Relaxed point defects in PdTe2Rb2Cs2Cl2 (Cmmm)

Each is one defect in a periodic cell, named by the atoms that it adds and removes. Nearby atoms may have rearranged, and its site needn't be the most stable one. Unless it was free, the lattice is the bulk crystal's, which may come from another functional.

One interstitial H atom (Cl12Cs12HPd6Rb12Te12, charge -1), relaxed in r2SCAN+rVV10:
55
Lattice="8.248 0 -8.2422 -4.124 -9.6013 -8.2422 -4.124 9.6013 -8.2422" pbc="T T T"
Pd 0.004 0.005 -24.701
Te -1.735 0.01 -22.666
Pd -0.015 0.024 -20.598
Te 1.739 0.027 -18.567
Rb 0.024 -3.239 -18.541
Te -1.712 0.02 -18.533
Rb 0.025 3.277 -18.539
Cl 2.006 -4.837 -16.477
Cl -2.08 -4.565 -16.47
Cs -4.178 -2.047 -16.465
Pd 0.031 0.022 -16.503
Cs -4.15 2.142 -16.482
Cl -2.047 4.747 -16.471
Cl 2.084 4.805 -16.497
Te -1.69 0.047 -14.456
Te 1.751 -0.001 -14.456
Rb 4.084 -6.331 -14.437
Rb 0.027 -3.246 -14.381
Te -6.54 0.029 -14.39
Rb 0.052 3.276 -14.414
Rb 4.141 6.35 -14.443
Cs 0.022 -7.465 -12.363
Cl -6.171 -4.733 -12.351
Cs 4.225 -2.207 -12.423
Cs -4.046 -2.107 -12.373
Pd 0.026 -0.02 -12.398
Cs -4.05 2.117 -12.359
Cs 4.202 2.102 -12.37
Cl -6.143 4.717 -12.382
Cl -2.051 4.816 -12.396
Cl 2.153 4.781 -12.391
Cl -2.031 -4.805 -12.322
Cl 2.085 -4.811 -12.343
Cs 0.062 7.427 -12.297
Te 1.808 -0.21 -10.447
Rb 0.05 3.338 -10.36
Rb -4.167 -6.327 -10.301
Rb 0.013 -3.302 -10.259
Te -1.601 0.028 -10.285
Rb -4.13 6.338 -10.342
Te 6.504 0.014 -10.233
Cs -4.118 -2.142 -8.281
H 0.652 1.909 -8.257
Cs 3.752 2.155 -8.257
Cl -2.065 4.871 -8.271
Cl -2.097 -4.815 -8.24
Cs 4.079 -2.143 -8.222
Pd 0.132 0.219 -8.214
Cs -4.015 2.143 -8.241
Rb 0.004 -3.315 -6.214
Te -1.668 -0.079 -6.195
Te 1.719 -0.117 -6.057
Rb 0 3.326 -6.144
Pd -0.042 -0.037 -4.075
Te 1.691 0.016 -2.048
